Relaxed surfaces of STe3 (P3121)

Miller indices refer to the conventional cell with roughly a = 4.4 Å, c = 22.2 Å. A slab's termination, or an adsorbate's site, needn't be the most stable one. Unless it was free, the lattice is the bulk crystal's, which may come from another functional.

A (10-10) slab (9 S and 27 Te atoms), relaxed in r2SCAN+rVV10:
36
Lattice="4.4293 0 0 0 22.1805 0 0 0 24.0468" pbc="T T F"
Te 1.702 5.682 7.182
Te 1.633 11.154 7.22
Te 1.632 16.569 7.171
S 1.877 0.05 7.385
Te 3.365 9.154 8.097
S 3.005 14.808 8.087
Te 3.421 20.49 8.141
Te 3.413 3.669 8.201
S 1.745 7.414 8.879
Te 1.655 1.695 9.189
Te 1.558 13.108 9.185
Te 1.67 18.527 9.172
Te 3.855 5.669 10.966
Te 3.779 16.508 10.984
Te 3.837 11.1 11.058
S 3.986 0.008 11.308
Te 1.165 3.697 12.023
Te 1.176 9.099 11.985
S 0.801 14.787 12.023
Te 1.176 20.475 12.061
S 3.986 7.385 12.739
Te 3.837 18.474 12.988
Te 3.855 1.725 13.081
Te 3.779 13.066 13.063
Te 1.655 5.698 14.858
Te 1.67 11.047 14.875
Te 1.558 16.466 14.862
S 1.745 22.16 15.168
Te 3.413 3.724 15.846
Te 3.421 9.084 15.906
Te 3.365 20.42 15.95
S 3.005 14.766 15.96
S 1.877 7.344 16.662
Te 1.633 18.42 16.827
Te 1.702 1.711 16.865
Te 1.632 13.005 16.876

A (11-20) slab (15 S and 45 Te atoms), relaxed in r2SCAN+rVV10 with the first 24 atoms held:
60
Lattice="7.6718 0 0 0 22.1805 0 0 0 24.9503" pbc="T T F"
S 3.836 7.394 10.808
Te 3.882 1.716 11.176
Te 3.79 13.071 11.176
Te 3.836 18.484 11.159
Te 1.019 3.697 11.608
Te 6.66 5.678 11.559
Te 1.012 9.109 11.559
Te 6.652 11.09 11.608
Te 6.614 16.503 11.639
Te 1.058 20.465 11.639
S 6.956 0 11.783
S 0.716 14.787 11.783
S 0 7.394 13.023
Te 0.046 1.716 13.391
Te 7.626 13.071 13.391
Te 0 18.484 13.373
Te 4.855 3.697 13.822
Te 2.824 5.678 13.774
Te 4.848 9.109 13.774
Te 2.816 11.09 13.822
Te 2.778 16.503 13.853
Te 4.893 20.465 13.853
S 3.12 0 13.998
S 4.552 14.787 13.998
Te 6.77 5.65 7.195
Te 0.902 9.137 7.195
Te 0.974 3.636 7.277
Te 6.697 11.151 7.277
Te 6.694 16.52 7.251
Te 0.978 20.448 7.251
S 7.001 0.007 7.363
S 0.671 14.78 7.363
S 0 7.394 8.662
Te 0.041 1.691 9.045
Te 7.631 13.096 9.045
Te 0 18.484 9.015
Te 2.874 5.672 9.329
Te 4.798 9.115 9.329
Te 4.833 3.642 9.395
Te 2.839 11.145 9.395
Te 2.837 16.524 9.396
Te 4.834 20.443 9.396
S 3.127 0.018 9.539
S 4.545 14.769 9.539
S 3.836 7.394 15.219
Te 3.836 18.484 15.516
Te 3.862 1.72 15.553
Te 3.81 13.067 15.553
Te 0.956 3.732 16.003
Te 6.634 5.703 16.037
Te 1.038 9.084 16.037
Te 6.716 11.055 16.003
Te 6.68 16.485 16.099
Te 0.992 20.482 16.099
S 0.819 14.794 16.229
S 6.853 22.174 16.229
S 0 7.394 17.447
Te 7.599 1.759 17.702
Te 0.073 13.028 17.702
Te 0 18.484 17.721

A (01-12) slab (18 S and 54 Te atoms), relaxed in r2SCAN+rVV10 with the first 32 atoms held:
72
Lattice="8.8586 0 0 0 23.4698 0 0 0 25.1355" pbc="T T F"
Te 3.841 20.309 10.51
Te 8.27 20.309 10.51
Te 3.392 4.748 10.755
Te 7.821 4.748 10.755
S 0.827 16.482 10.755
S 5.256 16.482 10.755
Te 3.841 12.656 11
Te 8.27 12.656 11
S 1.801 1.02 11.287
S 6.231 1.02 11.287
Te 3.792 15.191 12.272
Te 8.222 15.191 12.272
Te 1.657 3.221 12.402
Te 6.086 3.221 12.402
Te 1.195 11.102 12.568
Te 5.624 11.102 12.568
Te 3.409 23.117 12.568
Te 7.839 23.117 12.568
Te 3.872 7.528 12.733
Te 8.301 7.528 12.733
Te 1.578 19.027 12.863
Te 6.007 19.027 12.863
S 4.016 9.729 13.849
S 8.445 9.729 13.849
Te 1.626 21.563 14.135
Te 6.055 21.563 14.135
Te 1.177 6.001 14.38
Te 5.606 6.001 14.38
S 3.041 17.736 14.38
S 7.471 17.736 14.38
Te 1.626 13.909 14.625
Te 6.055 13.909 14.625
Te 1.838 11.4 7.25
Te 1.86 2.883 7.356
Te 6.178 11.462 7.407
S 8.579 14.598 7.356
S 4.235 23.277 7.505
S 8.489 23.135 7.601
Te 1.782 13.945 8.426
Te 6.537 13.956 8.543
Te 8.515 1.851 8.637
Te 4.085 1.992 8.671
Te 3.373 9.792 8.882
Te 7.901 9.836 8.851
Te 1.2 21.759 8.884
Te 5.607 21.852 8.892
Te 1.707 6.186 9.022
Te 6.119 6.302 9.129
Te 3.889 17.808 9.245
Te 8.32 17.805 9.244
S 1.749 8.393 10.121
S 6.27 8.491 10.175
S 3.969 2.348 15.012
S 8.482 2.266 14.967
Te 1.676 16.414 15.894
Te 6.102 16.41 15.887
Te 8.329 4.458 16.006
Te 3.927 4.553 16.115
Te 7.82 12.362 16.238
Te 1.254 0.92 16.286
Te 5.593 0.952 16.255
Te 3.417 12.462 16.254
Te 6.305 8.755 16.486
Te 1.866 8.897 16.474
Te 8.749 20.268 16.599
Te 3.995 20.272 16.711
S 1.842 11.08 17.521
S 6.448 10.946 17.638
Te 8.393 22.763 17.735
Te 4.064 7.861 17.77
S 1.932 19.623 17.78
Te 4.053 22.817 17.886

A (11-21) slab (15 S and 45 Te atoms), relaxed in r2SCAN+rVV10 with the first 25 atoms held:
60
Lattice="7.6718 0 0 3.8359 22.2908 0 0 0 26.7075" pbc="T T F"
S 6.956 21.672 11.196
Te 4.855 3.077 11.389
Te 2.824 5.053 11.537
Te 4.848 8.468 11.878
Te 7.626 12.448 11.891
Te 2.816 10.434 12.123
Te 7.672 17.835 12.411
S 4.552 14.095 12.665
Te 2.778 15.817 12.692
Te 3.882 0.929 12.966
Te 4.893 19.759 13.086
S 3.836 6.615 13.164
S 10.792 21.452 13.4
Te 1.019 2.857 13.593
Te 6.66 4.833 13.741
Te 8.683 8.248 14.082
Te 3.79 12.228 14.095
Te 6.652 10.214 14.327
Te 3.836 17.615 14.615
S 8.388 13.875 14.869
Te 6.614 15.597 14.896
Te 7.718 0.709 15.17
Te 8.729 19.539 15.289
S 7.672 6.395 15.368
S 6.956 21.232 15.603
Te 3.137 5.253 7.454
Te 4.66 8.906 7.566
Te 2.779 10.909 7.876
S 4.505 14.527 8.252
Te 2.86 16.273 8.295
Te 4.817 20.202 8.676
S 3.9 7.013 8.924
S 10.844 21.936 8.9
Te 1.185 3.448 9.119
Te 6.689 5.234 9.202
Te 8.65 8.655 9.689
Te 3.787 12.69 9.758
Te 6.678 10.678 9.922
Te 3.839 18.071 10.212
S 8.377 14.303 10.439
Te 6.665 16.066 10.468
Te 7.703 1.187 10.69
S 7.55 6.769 10.884
Te 8.694 19.965 10.863
Te 5.136 3.022 15.615
Te 2.988 4.728 16.01
Te 7.664 12.008 16.255
Te 4.926 8.074 16.381
Te 2.896 9.983 16.541
Te 7.69 17.375 16.756
S 4.692 13.632 17.119
Te 2.877 15.31 17.15
Te 4.036 0.494 17.31
Te 4.941 19.219 17.541
S 3.899 6.258 17.657
Te 1.751 1.94 18
S 10.859 20.935 17.982
Te 3.94 11.749 18.427
Te 3.912 17.098 18.964
Te 0.381 0.133 19.559
